Relaxed structures: amorphous W76Zr24

A learned potential made each cell by melting and quenching, and DFT then relaxed it at 0 K.

A cell of the glass, with its volume free (W76Zr24), relaxed in r2SCAN:
100
Lattice="12.1493 0 0 0 12.1493 0 0 0 12.1493" pbc="T T T"
W 3.013 9.735 0.114
Zr 6.099 1.097 0.344
W 5.101 5.492 0.375
W 3.157 0.118 0.47
W 0.655 3.877 0.548
Zr 7.659 7.83 0.474
Zr 10.029 5.138 0.569
W 3.442 3.009 0.765
W 7.454 4.47 0.811
W 5.58 10.27 1.062
Zr 11.17 8.813 1.172
W 2.562 5.588 1.476
W 8.286 10.739 1.538
W 1.042 1.342 1.554
W 10.712 12.074 1.749
W 1.769 8.171 1.886
Zr 8.595 1.769 1.953
Zr 4.581 7.625 2.09
W 1.307 10.829 2.271
W 11.209 2.808 2.453
W 6.197 3.132 2.646
W 12.008 5.712 2.592
W 6.893 6.027 2.795
Zr 9.378 7.657 2.941
Zr 3.626 1.334 2.966
W 1.817 3.575 3.061
W 3.903 10.232 3.058
W 6.781 9.057 3.304
Zr 6.192 0.026 3.36
W 9.192 4.451 3.48
W 4.349 4.668 3.478
W 0.073 8.048 3.77
W 11.195 10.464 3.771
Zr 0.711 0.749 4.364
Zr 8.651 11.201 4.441
W 10.176 1.509 4.569
Zr 2.302 6.216 4.582
W 7.75 2.059 4.873
Zr 12.007 3.763 4.962
W 6.768 4.637 5.085
W 10.845 6.051 5.06
W 5.601 7.126 5.115
Zr 1.864 9.718 5.122
W 8.364 6.804 5.202
W 3.729 11.997 5.302
Zr 5.139 2.369 5.387
W 5.345 9.753 5.444
W 10.569 8.75 5.717
Zr 2.486 2.878 5.933
W 11.109 11.223 6.445
Zr 9.34 3.975 6.465
W 6.498 12.107 6.519
W 4.545 5.183 6.56
W 0.488 7.315 6.721
Zr 7.972 9.249 6.669
W 1.491 0.013 7.045
W 9.029 0.789 7.012
W 11.6 1.83 7.049
W 3.076 7.637 7.11
W 7.366 6.052 7.477
W 3.694 10.395 7.461
W 11.753 4.56 7.611
W 10.037 6.8 7.622
W 2.085 5.129 7.778
W 4.098 0.808 7.859
Zr 6.967 3.203 7.869
W 5.534 7.847 7.92
W 1.049 9.585 7.967
W 4.184 3.359 8.408
W 1.591 2.375 8.63
W 10.733 9.135 8.604
W 6.141 10.342 8.591
W 8.77 11.107 8.867
W 9.985 2.266 9.082
W 4.261 6.044 9.392
W 1.05 6.938 9.352
Zr 11.424 11.995 9.363
Zr 6.719 0.909 9.47
Zr 8.081 8.203 9.518
W 3.286 8.824 9.541
Zr 9.305 4.909 9.595
Zr 2.174 11.571 9.799
W 0.024 4.374 10.174
W 6.721 5.839 10.189
W 3.824 1.717 10.485
W 4.726 11.19 10.617
W 5.593 3.642 10.734
W 10.484 7.319 10.69
W 0.654 9.128 10.733
W 2.642 4.478 10.785
W 5.403 8.313 11.024
W 1.255 1.788 11.108
W 8.182 2.782 11.131
W 9.928 9.916 11.186
W 7.229 10.545 11.165
W 9.107 0.278 11.409
W 2.951 7.21 11.577
W 10.866 2.136 11.886
W 0.436 6.453 12.018
W 0.277 11.385 12.045

A cell of the glass, with its volume free (W76Zr24), relaxed in r2SCAN:
100
Lattice="12.194 0 0 0 12.194 0 0 0 12.194" pbc="T T T"
Zr 7.52 1.422 0.043
W 10.737 10.624 0.024
W 11.639 7.902 0.313
W 5.618 10.991 0.486
W 5.207 3.452 0.599
W 9.76 3.245 0.819
W 3.763 6.021 0.776
W 9.059 8.375 0.782
W 0.404 2.451 1.183
W 6.5 6.198 1.306
W 6.548 8.801 1.269
W 10.812 0.532 1.614
W 11.572 5.001 1.573
W 3.185 1.943 1.792
W 2.182 4.292 1.838
W 9.192 5.987 1.938
Zr 0.906 9.934 1.859
W 8.136 11.15 1.936
W 1.353 6.863 2.04
W 3.481 11.577 1.981
W 7.384 3.606 2.123
Zr 3.688 8.746 2.212
Zr 5.944 0.977 2.49
W 10.28 9.932 2.643
W 8.809 1.513 3.087
W 4.874 4.125 3.134
Zr 1.171 0.384 3.317
W 11.259 7.672 3.277
W 8.097 8.326 3.36
W 5.522 7.177 3.5
W 11.505 2.587 3.563
W 9.502 4.04 3.836
W 3.166 5.973 3.865
W 7.307 5.532 4.048
Zr 5.691 10.281 3.991
W 0.286 5.395 4.115
W 10.598 12.035 4.184
W 4.07 0.607 4.451
W 2.807 10.402 4.522
W 8.24 11.23 4.534
W 1.594 8.008 4.564
Zr 2.253 2.944 4.652
Zr 6.751 2.661 4.867
W 9.77 6.456 4.969
W 0.086 10.166 5.162
W 4.129 8.115 5.529
W 9.784 9.088 5.524
W 12.021 1.211 5.902
W 9.336 1.953 5.978
Zr 5.22 5.242 6.001
W 11.394 4.068 6.051
W 2.258 0.146 6.236
W 2.034 5.149 6.165
Zr 7.078 7.821 6.161
W 8.334 4.741 6.322
W 12.063 7.275 6.33
Zr 6.644 0.038 6.617
W 10.041 11.683 6.831
W 4.384 10.284 7.046
Zr 4.415 1.916 7.103
W 1.732 9.634 7.282
W 2.678 7.157 7.522
W 7.01 2.811 7.743
Zr 1.446 2.399 7.908
W 11.268 9.418 7.865
Zr 9.773 6.896 7.964
W 0.401 11.786 8.078
W 9.937 3.942 8.178
Zr 8.241 9.909 8.203
Zr 3.999 4.521 8.385
W 5.23 7.282 8.519
W 10.934 1.656 8.562
Zr 0.531 5.119 8.601
W 8.421 0.833 8.94
W 7.224 5.227 8.859
Zr 3.14 12.041 9.149
W 3.071 9.031 9.442
W 0.436 7.664 9.523
W 5.536 9.809 9.453
W 5.943 0.223 9.584
W 10.498 11.342 9.634
W 5.846 2.825 10.146
W 8.758 3.096 10.208
W 2.98 6.343 10.164
W 10.168 8.728 10.35
Zr 7.511 7.581 10.525
W 0.681 10.017 10.454
Zr 11.888 3.258 10.771
W 5.364 5.478 10.831
Zr 10.198 5.807 10.963
Zr 2.907 3.369 11.087
Zr 8.033 10.664 11.143
W 10.203 1.124 11.352
W 4.84 8.164 11.499
Zr 1.099 0.356 11.74
W 1.003 5.617 11.698
W 3.197 10.482 11.71
W 4.419 0.898 11.803
W 7.636 4.606 11.831
W 2.08 8.091 11.931

A cell of the glass, with its volume free (W76Zr24), relaxed in r2SCAN:
100
Lattice="12.1697 0 0 0 12.1697 0 0 0 12.1697" pbc="T T T"
W 0.522 11.119 0.372
W 7.254 4.269 0.512
Zr 9.543 11.237 0.459
Zr 4.008 5.36 0.688
W 3.863 11.52 0.718
W 4.508 8.447 1.135
W 9.981 3.793 1.209
W 8.954 6.366 1.167
W 7.698 8.837 1.151
W 2.781 2.535 1.382
Zr 11.716 1.471 1.609
W 0.792 4.206 1.636
W 11.116 8.491 1.587
W 1.488 6.768 1.656
W 6.28 10.943 1.735
Zr 7.781 1.501 1.976
W 1.747 9.371 1.952
W 6.39 6.52 2.225
W 1.885 0.05 2.499
W 5.727 3.654 2.521
W 11.087 5.923 2.712
W 11.507 10.742 2.818
Zr 4.699 1.208 2.981
W 3.972 10.469 3.141
W 3.361 4.527 3.205
W 8.712 10.755 3.219
Zr 8.544 4.697 3.5
W 6.23 8.687 3.64
Zr 3.445 7.579 3.66
W 9.838 0.988 3.785
W 11.265 3.328 3.798
Zr 9.161 7.922 3.768
W 1.786 2.533 3.944
W 1.044 5.534 4.174
W 6.392 11.571 4.232
W 12.144 7.983 4.337
W 5.626 5.503 4.509
W 1.489 10.126 4.497
W 0.123 0.633 4.669
Zr 7.196 2.58 4.866
W 3.086 0.168 5.065
Zr 10.578 10.452 5.441
W 10.664 5.524 5.469
W 7.579 6.68 5.714
W 4.33 10.1 5.735
Zr 4.123 2.79 5.829
W 3.087 5.524 5.83
Zr 7.471 9.635 6.027
W 0.708 3.688 6.073
W 5.046 7.647 6.171
W 2.354 8.239 6.275
Zr 10.37 2.466 6.405
W 5.943 0.463 6.525
Zr 8.611 0.227 6.768
W 9.895 7.602 6.77
W 1.565 1.406 6.916
W 1.626 10.882 6.895
W 0.608 6.415 7.087
W 11.961 9.163 7.242
Zr 5.499 4.958 7.383
W 7.128 2.649 7.494
Zr 8.682 4.942 7.629
W 3.934 12.04 7.769
W 11.236 12.113 8.04
W 2.295 4.256 8.106
W 9.345 9.775 8.099
W 11.384 4.581 8.342
W 3.406 6.746 8.251
Zr 6.665 7.68 8.549
W 3.959 9.496 8.543
W 6.546 10.729 8.667
Zr 4.137 2.316 9.004
W 0.58 2.351 9.028
W 1.517 8.483 8.996
W 9.585 2.406 9.089
W 11.155 7.115 9.247
W 6.766 1.109 9.402
Zr 1.645 11.739 9.396
W 9.046 11.905 9.736
W 6.858 3.776 10.016
W 4.407 4.99 10.069
W 1.423 5.88 10.126
Zr 11.301 9.981 10.18
W 4.414 11.867 10.348
W 8.093 9.411 10.515
Zr 9.233 5.089 10.639
W 11.343 0.633 10.785
W 3.679 7.506 10.816
W 2.412 3.559 11.016
W 5.482 9.506 11.104
Zr 11.644 3.347 11.246
W 2.633 9.89 11.272
W 8.689 2.05 11.512
Zr 6.623 6.811 11.467
W 9.868 7.962 11.511
W 1.926 1.098 11.593
W 6.87 11.797 11.553
W 0.798 8.095 11.657
Zr 5.275 2.175 12
W 11.546 5.999 12.124

A cell of the glass, with its volume free (W76Zr24), relaxed in r2SCAN:
100
Lattice="12.1714 0 0 0 12.1714 0 0 0 12.1714" pbc="T T T"
Zr 12.021 9.933 0.109
W 3.109 0.957 0.244
Zr 10.437 4.857 0.329
W 4.818 9.142 0.26
W 7.25 10.825 0.572
W 3.664 3.584 0.723
W 8.105 3.287 0.793
W 1.765 5.459 0.778
W 7.467 6.036 0.917
Zr 12.014 7.312 0.991
Zr 0.768 2.724 1.101
Zr 5.908 1.451 1.29
Zr 4.421 6.428 1.387
W 8.72 0.692 1.499
W 2.306 8.838 1.609
W 11.358 0.123 1.753
W 6.883 8.619 1.841
W 9.471 10.188 2.051
W 1.593 11.733 2.097
Zr 4.393 11.145 2.238
W 10.298 2.655 2.519
Zr 9.458 7.409 2.665
W 3.226 1.861 2.758
W 5.395 3.888 2.812
W 8.611 4.642 3.033
W 2.445 4.427 3.119
W 11.951 9.584 3.142
W 7.255 11.471 3.296
Zr 11.738 4.911 3.443
W 6.772 6.531 3.449
W 4.615 8.398 3.431
W 7.62 2.211 3.57
W 1.929 7.115 3.555
W 0.442 1.752 3.876
W 9.813 0.355 4.017
W 2.345 9.818 4.095
W 5.365 1.053 4.259
W 4.345 5.795 4.426
W 11.528 7.379 4.516
W 7.207 9.195 4.582
W 2.758 0.208 4.727
W 0.211 11.47 5.013
W 6.733 4.455 5.133
W 4.96 10.503 5.051
Zr 9.825 9.958 5.308
Zr 9.53 3.152 5.428
Zr 3.406 2.982 5.488
Zr 8.997 6.505 5.639
W 2.016 5.694 5.778
W 0.456 3.35 5.887
W 7.573 12.145 5.889
W 6.277 7.221 6.023
W 3.718 7.985 5.966
Zr 0.734 8.598 6.224
W 10.464 0.693 6.515
W 6.254 2.359 6.547
W 4.474 0.33 6.83
Zr 2.523 10.572 6.986
Zr 11.841 5.782 7.161
Zr 4.799 5.047 7.287
W 6.274 9.974 7.256
W 10.426 8.251 7.58
Zr 1.189 1.214 7.729
W 7.975 4.766 7.656
W 11.608 10.805 7.658
W 10.803 3.239 7.845
W 8.443 1.756 7.987
W 1.905 4.17 8.122
W 8.668 11.141 8.172
W 3.977 2.532 8.359
Zr 2.546 7.095 8.352
W 5.53 7.56 8.504
W 8.07 7.862 8.535
W 6.076 0.304 8.728
W 6.523 3.3 9.17
W 10.621 0.73 9.377
Zr 4.135 9.73 9.368
W 3.163 0.233 9.622
Zr 10.394 6.145 9.63
W 0.179 8.195 9.575
W 1.112 10.622 9.624
W 10.212 9.718 9.679
W 7.086 9.9 10.05
W 9.218 3.386 10.076
W 11.868 3.168 10.166
Zr 3.98 5.226 10.345
W 7.784 5.613 10.321
W 2.197 2.759 10.509
W 0.973 5.555 10.534
Zr 7.742 0.953 10.847
W 4.888 2.123 10.801
W 6.122 7.394 11.104
W 0.61 0.498 11.308
W 2.254 7.946 11.281
W 5.205 11.579 11.314
W 9.759 11.318 11.581
Zr 8.98 8.225 11.738
W 6.05 4.262 11.844
W 2.664 10.627 11.822
W 10.378 1.872 11.983

A cell of the glass, with its volume free (W76Zr24), relaxed in r2SCAN:
100
Lattice="12.1433 0 0 0 12.1433 0 0 0 12.1433" pbc="T T T"
W 11.921 11.207 0.069
W 7.808 0.959 0.239
W 1.416 9.143 0.17
W 1.286 1.934 0.251
W 7.887 5.185 0.303
Zr 2.55 6.499 0.502
W 3.228 3.741 0.654
W 6.261 2.968 0.943
W 4.948 8.229 0.863
W 10.685 8.837 0.924
W 5.316 5.581 0.972
W 4.204 10.642 1.005
W 4.121 1.339 1.074
W 6.687 10.938 1.474
Zr 0.274 4.333 1.585
Zr 7.736 8.196 1.616
W 1.97 11.711 1.703
Zr 9.163 3.005 1.858
W 10.024 6.158 2.083
Zr 9.487 11.407 2.07
W 0.52 7.335 2.487
W 11.776 0.9 2.607
W 0.05 10.136 2.561
W 7.264 5.273 2.867
Zr 2.035 2.155 2.997
W 2.572 5.453 3.017
Zr 2.899 8.929 3.073
Zr 6.724 0.933 3.349
Zr 4.756 3.539 3.402
W 4.914 6.742 3.355
W 4.084 11.783 3.432
W 10.127 8.511 3.523
W 5.74 9.613 3.685
W 11.161 3.535 3.851
W 8.173 10.442 4.333
W 9.869 1.229 4.435
W 8.059 3.148 4.443
W 7.568 7.637 4.355
W 1.575 11.447 4.443
W 9.295 5.545 4.697
W 11.806 6.215 4.827
W 0.451 8.876 4.858
W 10.806 11.036 4.873
W 1.415 4.063 5.015
W 6.335 5.201 5.319
W 2.237 6.849 5.281
W 0.35 1.369 5.393
Zr 3.25 1.635 5.466
W 4.994 7.523 5.829
W 5.916 2.649 5.989
W 9.968 8.437 6.133
W 11.05 3.542 6.327
W 3.579 4.699 6.294
Zr 3.014 9.694 6.314
Zr 5.417 11.714 6.257
Zr 8.201 0.524 6.427
W 7.223 9.461 6.471
W 7.738 6.808 6.943
W 0.07 10.436 7.043
Zr 8.317 3.673 7.282
W 10.254 5.982 7.254
W 10.959 1.029 7.399
W 0.397 7.856 7.359
W 0.82 5.356 7.553
W 1.41 2.931 7.678
Zr 1.985 0.217 7.834
W 4.203 2.474 7.88
W 3.112 7.105 7.903
W 9.667 10.536 7.918
Zr 5.653 5.319 8.08
Zr 5.508 8.546 8.482
Zr 6.573 1.596 8.703
W 7.166 10.927 8.737
W 8.781 8.277 8.87
W 4.48 11.319 8.925
W 10.737 3.652 9.021
W 1.753 9.648 9.007
W 9.246 0.9 9.293
W 2.972 4.69 9.25
W 8.425 5.44 9.541
W 11.089 6.358 9.597
W 11.666 11.463 9.617
W 0.34 1.707 9.857
W 1.5 7.097 9.967
W 11.389 8.966 10.127
Zr 3.225 2.1 10.301
W 4.317 6.543 10.487
Zr 5.662 3.967 10.606
W 0.784 4.301 10.672
W 8.378 3.01 10.792
W 3.633 9.023 10.795
W 6.752 7.026 10.881
Zr 2.395 11.676 10.973
Zr 5.671 0.191 11.079
W 6.382 9.622 11.06
Zr 9.053 10.586 11.163
W 9.313 7.348 11.454
W 10.333 4.609 11.65
Zr 10.63 1.53 11.879
W 11.929 6.743 12.044

A cell of the glass, with its volume free (W76Zr24), relaxed in r2SCAN:
100
Lattice="12.1633 0 0 0 12.1633 0 0 0 12.1633" pbc="T T T"
W 2.887 3.418 0.017
Zr 8.696 11.341 0.214
W 1.139 1.352 0.323
W 7.899 2.445 0.5
W 8.502 7.16 0.476
W 1.243 9.056 0.911
W 3.734 0.968 1.034
W 0.399 4.075 1.185
Zr 6.492 9.321 1.154
W 5.413 3.437 1.499
W 11.333 11.317 1.545
W 3.538 7.661 1.561
W 10.608 8.522 1.567
W 5.823 6.472 1.726
W 3.925 10.533 1.736
Zr 6.468 0.304 1.813
W 7.923 4.95 1.998
W 10.505 5.955 2.062
W 3.11 4.946 2.179
W 0.896 6.822 2.171
W 10.04 3.415 2.315
W 9.369 0.851 2.496
W 11.956 1.704 2.618
W 1.564 11.702 2.621
W 2.444 2.389 2.747
Zr 8.978 10.237 3.216
W 7.64 2.682 3.327
W 8.061 7.355 3.257
W 0.015 9.604 3.524
W 2.804 9.237 3.649
W 5.162 1.87 3.694
W 5.375 8.353 3.651
W 5.693 4.813 3.847
Zr 0.534 4.385 4.058
W 5.641 10.955 4.108
W 10.528 7.515 4.181
W 3.536 6.291 4.285
W 3.325 0.121 4.432
W 11.168 11.837 4.408
Zr 9.009 4.985 4.742
W 7.745 0.382 4.784
W 1.075 1.396 5.003
Zr 1.094 7.544 4.978
Zr 10.291 2.247 5.168
Zr 3.408 3.312 5.459
W 6.536 6.551 5.532
Zr 7.485 9.364 5.586
W 6.663 3.279 5.713
W 1.55 10.597 5.697
W 11.025 9.234 6.133
W 5.406 0.897 6.189
Zr 3.849 8.133 6.318
W 4.519 10.729 6.448
W 9.541 11.37 6.473
Zr 11.412 5.918 6.556
W 2.21 5.725 6.777
W 8.976 7.179 6.837
W 11.789 0.474 7.073
W 4.856 5.362 7.068
Zr 0.499 3.264 7.303
Zr 2.622 0.817 7.41
Zr 8.069 1.621 7.492
W 7.666 4.99 7.568
W 1.236 8.193 7.703
W 6.963 11.001 7.894
Zr 6.271 8.066 8.184
W 5.614 2.83 8.251
W 9.003 9.341 8.276
Zr 0.011 10.459 8.579
W 10.96 7.695 8.784
W 5.136 0.362 8.976
Zr 3.339 10.247 8.992
W 10.344 2.466 9.074
Zr 3.144 3.969 9.129
W 10.36 5.056 9.052
W 0.81 5.928 9.132
Zr 3.504 7.047 9.248
W 5.889 5.28 9.508
Zr 9.644 11.887 9.452
W 0.362 0.959 9.641
W 8.048 3.494 9.865
W 8.427 6.659 9.896
W 6.977 10.14 10.3
W 2.99 1.214 10.37
W 1.111 8.515 10.434
W 7.316 1.002 10.46
Zr 0.346 3.643 10.614
Zr 9.937 9.047 10.999
W 5.361 2.658 11.08
W 6.061 7.555 11.095
W 11.824 11.011 11.26
W 11.434 6.571 11.548
W 3.789 8.894 11.462
W 4.985 11.54 11.464
W 4.375 5.538 11.734
W 2.168 11.17 11.704
W 9.748 4.578 11.809
W 6.979 4.97 11.802
W 1.877 6.181 11.752
Zr 10.52 1.674 11.964
